Relaxed crystal structures

WMo2O7 (P4/mbm), relaxed in r2SCAN+rVV10:
{"group": "P4/mbm", "cell": {"a": 8.093, "c": 3.764}, "sites": [["W", "2c", 0, 0.5, 0.5], ["Mo", "4h", 0.2354, 0.7354, 0.5], ["O", "2d", 0, 0.5, 0], ["O", "4g", 0.2373, 0.7373, 0], ["O", "8j", 0.015, 0.2508, 0.5]]}

WMo2O7 (Cc), relaxed in r2SCAN+rVV10:
{"group": "Cc", "cell": {"a": 16.955, "b": 4.879, "c": 5.485, "beta": 88.49}, "sites": [["Mo", "4a", 0.934, 0.2728, 0.104], ["Mo", "4a", 0.0659, 0.2402, 0.8808], ["W", "4a", 0.224, 0.2533, 0.5466], ["O", "4a", 0.9031, 0.5573, 0.9122], ["O", "4a", 0.9694, 0.045, 0.8103], ["O", "4a", 0.0376, 0.4557, 0.1738], ["O", "4a", 0.1133, 0.9315, 0.0659], ["O", "4a", 0.179, 0.4443, 0.8605], ["O", "4a", 0.2439, 0.0451, 0.2738], ["O", "4a", 0.3215, 0.3801, 0.5768]]}

WMo2O7 (Pc), relaxed in r2SCAN+rVV10:
{"group": "Pc", "cell": {"a": 33.785, "b": 4.951, "c": 5.495, "beta": 89.49}, "sites": [["Mo", "2a", 0.967, 0.2712, 0.1], ["Mo", "2a", 0.034, 0.2396, 0.8791], ["Mo", "2a", 0.1104, 0.2588, 0.56], ["Mo", "2a", 0.1753, 0.242, 0.3513], ["Mo", "2a", 0.2516, 0.2583, 0.0337], ["Mo", "2a", 0.3165, 0.2421, 0.8255], ["Mo", "2a", 0.3927, 0.2576, 0.5093], ["Mo", "2a", 0.4571, 0.2447, 0.2988], ["W", "2a", 0.535, 0.2498, -0.0379], ["W", "2a", 0.6428, 0.2465, 0.0759], ["W", "2a", 0.752, 0.2651, 0.0232], ["W", "2a", 0.8611, 0.2336, 0.0411], ["O", "2a", 0.9524, 0.5465, 0.9012], ["O", "2a", 0.9849, 0.0425, 0.8059], ["O", "2a", 0.019, 0.4552, 0.1675], ["O", "2a", 0.0563, 0.9375, 0.0672], ["O", "2a", 0.0885, 0.564, 0.3716], ["O", "2a", 0.1265, 0.0413, 0.2713], ["O", "2a", 0.1594, 0.459, 0.64], ["O", "2a", 0.1975, 0.9379, 0.5403], ["O", "2a", 0.2296, 0.5621, 0.8447], ["O", "2a", 0.2677, 0.0413, 0.7451], ["O", "2a", 0.3005, 0.459, 0.1141], ["O", "2a", 0.3387, 0.9379, 0.0144], ["O", "2a", 0.3709, 0.5624, 0.3186], ["O", "2a", 0.409, 0.0423, 0.2185], ["O", "2a", 0.4418, 0.4576, 0.5904], ["O", "2a", 0.4801, 0.9277, 0.4857], ["O", "2a", 0.5133, 0.445, 0.2829], ["O", "2a", 0.5448, 0.0497, 0.6914], ["O", "2a", 0.5842, 0.365, 0.0148], ["O", "2a", 0.6498, 0.4529, 0.7516], ["O", "2a", 0.6263, 0.0379, 0.3242], ["O", "2a", 0.693, 0.1397, 0.0515], ["O", "2a", 0.7354, 0.4576, 0.3363], ["O", "2a", 0.7587, 0.0299, 0.7783], ["O", "2a", 0.8023, 0.3621, 0.0603], ["O", "2a", 0.8689, 0.4734, 0.7998], ["O", "2a", 0.8441, 0.0402, 0.3502], ["O", "2a", 0.9113, 0.1258, 0.0766]]}

WMo2O7 (P63), relaxed in r2SCAN+rVV10:
{"group": "P6_3", "cell": {"a": 7.39, "c": 14.125}, "sites": [["W", "6c", 0.3812, 0.1306, 0], ["Mo", "6c", 0.5627, 0.8308, 0.1715], ["Mo", "6c", 0.4498, 0.1557, 0.3324], ["O", "2b", "2/3", "1/3", 0.0573], ["O", "6c", 0.2401, 0.1927, 0.0813], ["O", "6c", 0.3978, 0.9274, 0.082], ["O", "2b", "1/3", "2/3", 0.2649], ["O", "6c", 0.7346, 0.7832, 0.2468], ["O", "6c", 0.6206, 0.0858, 0.2517], ["O", "2b", "2/3", "1/3", 0.4301], ["O", "6c", 0.251, 0.1981, 0.4175], ["O", "6c", 0.3807, 0.9084, 0.4241]]}

WMo2O7 (P21/c), relaxed in r2SCAN+rVV10:
{"group": "P2_1/n", "cell": {"a": 17.148, "b": 4.85, "c": 5.412, "beta": 88.15}, "sites": [["Mo", "4e", 0.6179, 0.7623, 0.2613], ["Mo", "4e", 0.7392, 0.7677, -0.0031], ["W", "4e", 0.9104, 0.7538, 0.7335], ["O", "4e", 0.5799, 0.9661, 0.5569], ["O", "4e", 0.6413, 0.5538, 0.9453], ["O", "4e", 0.7162, 0.9646, 0.3111], ["O", "4e", 0.7912, 0.5791, 0.7021], ["O", "4e", 0.8496, 0.9466, 0.0203], ["O", "4e", 0.9212, 0.5587, 0.444], ["O", "4e", 0.0063, 0.8938, 0.7462]]}

WMo2O7 (P21), relaxed in r2SCAN+rVV10:
{"group": "P2_1", "cell": {"a": 34.412, "b": 4.926, "c": 5.402, "beta": 88.77}, "sites": [["Mo", "2a", 0.7222, 0.012, 0.7883], ["Mo", "2a", 0.7824, 0.0164, 0.5269], ["Mo", "2a", 0.8639, -0.0001, 0.2668], ["Mo", "2a", 0.9239, 0.0172, 0.01], ["Mo", "2a", 0.0054, 0.0001, 0.7486], ["Mo", "2a", 0.0653, 0.0172, 0.4925], ["Mo", "2a", 0.147, 0, 0.2307], ["Mo", "2a", 0.2069, 0.0153, 0.9715], ["W", "2a", 0.2914, -0.0002, 0.7074], ["W", "2a", 0.3991, 0.0142, 0.7334], ["W", "2a", 0.3827, 0.5119, 0.2401], ["W", "2a", 0.5084, 0.9907, 0.7462], ["O", "2a", 0.7041, 0.2145, 0.0833], ["O", "2a", 0.7337, 0.8022, 0.473], ["O", "2a", 0.7711, 0.2124, 0.8383], ["O", "2a", 0.81, 0.8222, 0.2345], ["O", "2a", 0.8369, 0.193, 0.5619], ["O", "2a", 0.8759, 0.801, 0.9565], ["O", "2a", 0.912, 0.2162, 0.3193], ["O", "2a", 0.9513, 0.8209, 0.7172], ["O", "2a", 0.978, 0.1961, 0.0415], ["O", "2a", 0.0174, 0.8004, 0.4396], ["O", "2a", 0.0534, 0.2165, 0.8019], ["O", "2a", 0.0926, 0.8212, 0.1996], ["O", "2a", 0.1195, 0.1954, 0.5243], ["O", "2a", 0.1586, 0.8022, 0.9206], ["O", "2a", 0.1951, 0.2142, 0.2843], ["O", "2a", 0.2316, 0.826, 0.6746], ["O", "2a", 0.2617, 0.196, -0.0061], ["O", "2a", 0.2967, 0.81, 0.4174], ["O", "2a", 0.3387, 0.1333, 0.7285], ["O", "2a", 0.3345, 0.3816, 0.233], ["O", "2a", 0.4031, 0.218, 0.4497], ["O", "2a", 0.4028, 0.287, 0.9594], ["O", "2a", 0.379, 0.7858, 0.015], ["O", "2a", 0.3788, 0.7186, 0.5219], ["O", "2a", 0.4469, 0.8903, 0.7414], ["O", "2a", 0.4438, 0.6145, 0.245], ["O", "2a", 0.4884, 0.2163, 0.0305], ["O", "2a", 0.5118, 0.7901, 0.4615]]}

WMo2O7 (P212121), relaxed in r2SCAN+rVV10:
{"group": "P2_12_12_1", "cell": {"a": 17.164, "b": 4.851, "c": 5.413}, "sites": [["Mo", "4a", 0.8682, 0.7643, 0.2485], ["Mo", "4a", 0.9891, 0.7701, 0.9957], ["W", "4a", 0.1601, 0.7563, 0.7489], ["O", "4a", 0.8306, 0.9697, 0.539], ["O", "4a", 0.8911, 0.5566, 0.9336], ["O", "4a", 0.9665, 0.9653, 0.3079], ["O", "4a", 0.0411, 0.5811, 0.7061], ["O", "4a", 0.0993, 0.949, 0.0304], ["O", "4a", 0.1704, 0.5608, 0.4615], ["O", "4a", 0.2566, 0.892, 0.7709]]}

WMo2O7 (P21/c), relaxed in r2SCAN+rVV10:
{"group": "P2_1/n", "cell": {"a": 4.789, "b": 17.223, "c": 5.486, "beta": 87.44}, "sites": [["Mo", "4e", 0.7687, 0.6167, 0.2665], ["Mo", "4e", 0.751, 0.7371, 0.0268], ["W", "4e", 0.7596, 0.911, 0.2585], ["O", "4e", 0.9883, 0.5778, 0.5429], ["O", "4e", 0.526, 0.6426, 0.9799], ["O", "4e", 1.0017, 0.7106, 0.2955], ["O", "4e", 0.5417, 0.7941, 0.2933], ["O", "4e", 0.9686, 0.8462, 1.0125], ["O", "4e", 0.5377, 0.9249, 0.5377], ["O", "4e", 0.9077, 0.0058, 0.2449]]}

WMo2O7 (P-1), relaxed in r2SCAN+rVV10:
{"group": "P-1", "cell": {"a": 17.169, "b": 4.854, "c": 5.408, "alpha": 88.93, "beta": 88.04, "gamma": 89.6}, "sites": [["Mo", "2i", 0.0825, -0.0125, 0.8694], ["Mo", "2i", 0.2035, 0.9878, 0.6067], ["Mo", "2i", 0.0601, 0.4904, 0.3676], ["Mo", "2i", 0.5609, 0.4919, 0.8689], ["W", "2i", 0.2317, 0.4953, 0.1042], ["W", "2i", 0.5892, 0, 0.3718], ["O", "2i", 0.027, 0.1838, 0.1629], ["O", "2i", 0.1053, 0.7898, 0.5584], ["O", "2i", 0.1805, 0.1994, 0.9203], ["O", "2i", 0.2409, 0.7824, 0.3105], ["O", "2i", 0.3151, 0.1423, 0.6193], ["O", "2i", 0.0365, 0.2929, 0.6828], ["O", "2i", 0.1125, 0.6762, 0.0707], ["O", "2i", 0.17, 0.3044, 0.3862], ["O", "2i", 0.2429, 0.6918, 0.8121], ["O", "2i", 0.3275, 0.3543, 0.1163], ["O", "2i", 0.532, 0.8129, 0.6534], ["O", "2i", 0.5988, 0.1985, 0.0773], ["O", "2i", 0.5382, 0.7051, 0.1824], ["O", "2i", 0.5996, 0.2905, 0.5733]]}

WMo2O7 (P21), relaxed in r2SCAN+rVV10:
{"group": "P2_1", "cell": {"a": 5.405, "b": 4.896, "c": 17.174, "beta": 91.42}, "sites": [["W", "2a", 0.2243, 0, 0.1987], ["W", "2a", 0.2475, 0.9952, 0.9839], ["Mo", "2a", 0.0099, 0.9846, 0.6529], ["Mo", "2a", 0.2512, 0.5013, 0.5112], ["Mo", "2a", 0.2713, 0.9889, 0.774], ["Mo", "2a", 0.4883, 0.9857, 0.3687], ["O", "2a", 0.0327, 0.2802, 0.0254], ["O", "2a", 0.0439, 0.6992, 0.2495], ["O", "2a", 0.0445, 0.809, 0.5436], ["O", "2a", 0.0662, 0.6913, 0.8119], ["O", "2a", 0.1913, 0.1752, 0.3188], ["O", "2a", 0.1985, 0.2873, 0.6078], ["O", "2a", 0.2434, 0.8652, 0.1039], ["O", "2a", 0.2523, 0.1247, 0.8871], ["O", "2a", 0.2822, 0.6786, 0.4026], ["O", "2a", 0.3218, 0.7887, 0.6758], ["O", "2a", 0.4329, 0.2873, 0.1895], ["O", "2a", 0.4375, 0.1986, 0.4654], ["O", "2a", 0.4755, 0.7191, 0.9751], ["O", "2a", 0.4896, 0.3054, 0.7414]]}
